Relaxed crystal structures

Bi2O2(TeO3) (Aem2), relaxed in HSEsol:
{"group": "Aem2", "cell": {"a": 11.536, "b": 16.395, "c": 5.463}, "sites": [["Bi", "4c", 0.1223, 0.25, 0], ["Bi", "4c", 0.3749, 0.25, 0.4828], ["Bi", "8d", 0.1076, 0.0849, 0.4632], ["Te", "8d", 0.3681, 0.081, 0.9644], ["O", "4a", 0, 0, 0.2669], ["O", "4c", 0.2104, 0.25, 0.3439], ["O", "8d", 0.0219, 0.1593, 0.1806], ["O", "8d", 0.2383, 0.0445, 0.1304], ["O", "8d", 0.2953, 0.1589, 0.7718], ["O", "8d", 0.4325, 0.1469, 0.2073]]}

CaBi4O9 (Cmc21), relaxed in r2SCAN:
{"group": "Cmc2_1", "cell": {"a": 25.763, "b": 5.597, "c": 5.642}, "sites": [["Ca", "4a", 0, 0.2395, 0], ["Bi", "8b", 0.2014, 0.7827, 0.4402], ["Bi", "8b", 0.0827, 0.2511, 0.5498], ["O", "4a", 0, 0.3485, 0.5885], ["O", "8b", 0.1591, 0.1676, 0.5531], ["O", "8b", 0.2491, 0.9811, 0.7296], ["O", "8b", 0.0562, 0.9584, 0.7677], ["O", "8b", 0.0877, 0.413, 0.8912]]}

SmBi3O6 (R3), relaxed in r2SCAN:
{"group": "R3", "cell": {"a": 6.252, "c": 14.354}, "sites": [["Sm", "3a", 0, 0, 0], ["Bi", "3a", 0, 0, 0.225], ["Bi", "3a", 0, 0, 0.5036], ["Bi", "3a", 0, 0, 0.7276], ["O", "9b", 0.0399, 0.2767, 0.6163], ["O", "9b", 0.0751, 0.6699, 0.7901]]}

SmBi3O6 (Ia-3), relaxed in r2SCAN:
{"group": "Ia-3", "cell": {"a": 11.056}, "sites": [["Sm", "8b", 0.25, 0.25, 0.25], ["Bi", "24d", 0.9763, 0, 0.25], ["O", "48e", 0.3973, 0.1581, 0.3754]]}

SmBi3O6 (Pa-3), relaxed in r2SCAN:
{"group": "Pa-3", "cell": {"a": 11.201}, "sites": [["Sm", "8c", 0.2523, 0.2523, 0.2523], ["Bi", "24d", 0.0149, 0.2484, 0.9742], ["O", "24d", 0.0906, 0.6534, 0.3666], ["O", "24d", 0.1291, 0.1707, 0.6054]]}
